Relaxed crystal structures

Au2CmBr5 (I41/amd), relaxed in r2SCAN+rVV10:
{"group": "I4_1/amd", "origin": 2, "cell": {"a": 14.633, "c": 5.664}, "sites": [["Au", "8c", 0, 0, 0], ["Cm", "4a", 0, 0.75, 0.125], ["Br", "4b", 0, 0.25, 0.375], ["Br", "16g", 0.138, 0.388, 0.875]]}

Au2CmBr5 (P-1), relaxed in r2SCAN+rVV10:
{"group": "P-1", "cell": {"a": 4.012, "b": 8.953, "c": 14.452, "alpha": 81.24, "beta": 74, "gamma": 90.34}, "sites": [["Cm", "2i", 0.7631, 0.2532, 0.9868], ["Br", "2i", 0.1542, 0.0426, 0.0967], ["Br", "2i", 0.1533, 0.4094, 0.0965], ["Br", "2i", 0.5879, 0.7095, 0.1628], ["Br", "2i", 0.8881, 0.9105, 0.3573], ["Br", "2i", 0.8975, 0.4106, 0.3563], ["Au", "1b", 0, 0, 0.5], ["Au", "1g", 0, 0.5, 0.5], ["Au", "2i", 0.5033, 0.2506, 0.4997]]}

AuBr (P42/ncm), no spin, relaxed in r2SCAN+rVV10:
{"group": "P4_2/ncm", "origin": 2, "cell": {"a": 4.156, "c": 12.601}, "sites": [["Au", "4d", 0, 0, 0], ["Br", "4e", 0.25, 0.25, 0.1584]]}

Au2CmBr5 (I4/m), relaxed in r2SCAN+rVV10:
{"group": "I4/m", "cell": {"a": 9.326, "c": 5.734}, "sites": [["Cm", "2a", 0, 0, 0], ["Br", "2b", 0, 0, 0.5], ["Au", "4c", 0, 0.5, 0], ["Br", "8h", 0.2753, 0.1352, 0]]}

Au2CmBr5 (Pmmn), relaxed in r2SCAN+rVV10:
{"group": "Pmmn", "origin": 2, "cell": {"a": 4.064, "b": 17.272, "c": 6.737}, "sites": [["Cm", "2a", 0.25, 0.25, 0.8075], ["Br", "2b", 0.25, 0.75, 0.4827], ["Br", "4e", 0.25, 0.6569, 0.9541], ["Br", "4e", 0.25, 0.4106, 0.6229], ["Au", "4e", 0.25, 0.5198, 0.8485]]}

Au2CmBr5 (P-1), relaxed in r2SCAN+rVV10:
{"group": "P-1", "cell": {"a": 4.048, "b": 8.98, "c": 63.45, "alpha": 87.97, "beta": 90, "gamma": 90.04}, "sites": [["Cm", "2i", 0.75, 0.2504, 0.9983], ["Cm", "2i", 0.25, 0.2253, 0.0987], ["Cm", "2i", 0.75, 0.7245, 0.1022], ["Cm", "2i", 0.75, 0.2003, 0.1989], ["Cm", "2i", 0.25, 0.6992, 0.2034], ["Br", "2i", 0.25, 0.0594, 0.021], ["Br", "2i", 0.25, 0.43, 0.021], ["Br", "2i", 0.75, 0.7415, 0.034], ["Br", "2i", 0.75, 0.0343, 0.1215], ["Br", "2i", 0.75, 0.4049, 0.1215], ["Br", "2i", 0.25, 0.7164, 0.1345], ["Br", "2i", 0.25, 0.9154, 0.0794], ["Br", "2i", 0.25, 0.5448, 0.0794], ["Br", "2i", 0.75, 0.2334, 0.0665], ["Br", "2i", 0.2504, 0.0108, 0.222], ["Br", "2i", 0.2496, 0.3782, 0.222], ["Br", "2i", 0.75, 0.6911, 0.2356], ["Br", "2i", 0.7501, 0.8898, 0.1802], ["Br", "2i", 0.7498, 0.5202, 0.1802], ["Br", "2i", 0.25, 0.2083, 0.1667], ["Br", "2i", 0.2447, 0.9298, 0.2781], ["Br", "2i", 0.2553, 0.4312, 0.2781], ["Br", "2i", 0.75, 0.1652, 0.3393], ["Br", "2i", 0.75, 0.6651, 0.3398], ["Br", "2i", 0.25, 0.9071, 0.3737], ["Br", "2i", 0.25, 0.406, 0.3737], ["Br", "2i", 0.75, 0.1412, 0.4352], ["Br", "2i", 0.75, 0.6413, 0.4351], ["Br", "2i", 0.25, 0.8825, 0.4693], ["Br", "2i", 0.25, 0.3828, 0.4693], ["Au", "2i", 0.4963, 0.0462, 0.3089], ["Au", "2i", 0.5002, 0.5473, 0.3091], ["Au", "2i", 0.0037, 0.2994, 0.3089], ["Au", "2i", -0.0002, 0.7982, 0.3091], ["Au", "2i", -0.0001, 0.024, 0.4045], ["Au", "2i", 0.0001, 0.5238, 0.4044], ["Au", "2i", 0.5001, 0.2738, 0.4045], ["Au", "2i", 0.4999, 0.774, 0.4044], ["Au", "1f", 0.5, 0, 0.5], ["Au", "1h", 0.5, 0.5, 0.5], ["Au", "2i", 0, 0.2501, 0.5]]}

Au2CmBr5 (P-1), relaxed in r2SCAN+rVV10:
{"group": "P-1", "cell": {"a": 4.17, "b": 12.735, "c": 9.725, "alpha": 111.33, "beta": 80.14, "gamma": 90.42}, "sites": [["Cm", "2i", 0.7549, 0.1798, 1.0017], ["Br", "2i", 0.1935, 0.0825, 0.1467], ["Br", "2i", 0.2105, 0.3577, 0.1842], ["Br", "2i", 0.3445, 0.1187, 0.778], ["Br", "2i", 0.7855, 0.3747, 0.8996], ["Br", "2i", 0.3954, 0.7269, 0.5567], ["Au", "2i", 0.278, 0.5296, 0.4088], ["Au", "2i", 0.8098, 0.6635, 0.3268]]}

AuBr (Cmcm), no spin, relaxed in r2SCAN+rVV10:
{"group": "Cmcm", "cell": {"a": 3.678, "b": 9.746, "c": 6.143}, "sites": [["Au", "4a", 0, 0, 0], ["Br", "4c", 0, 0.1936, 0.25]]}

Au2CmBr5 (Fddd), relaxed in r2SCAN+rVV10:
{"group": "Fddd", "origin": 2, "cell": {"a": 8.582, "b": 10.98, "c": 41.865}, "sites": [["Au", "32h", 0.0062, 0.2724, 0.1504], ["Cm", "16g", 0.125, 0.125, 0.2796], ["Br", "16e", 0.4141, 0.125, 0.125], ["Br", "32h", 0.0952, 0.3364, 0.6826], ["Br", "32h", 0.097, 0.3677, 0.4772]]}
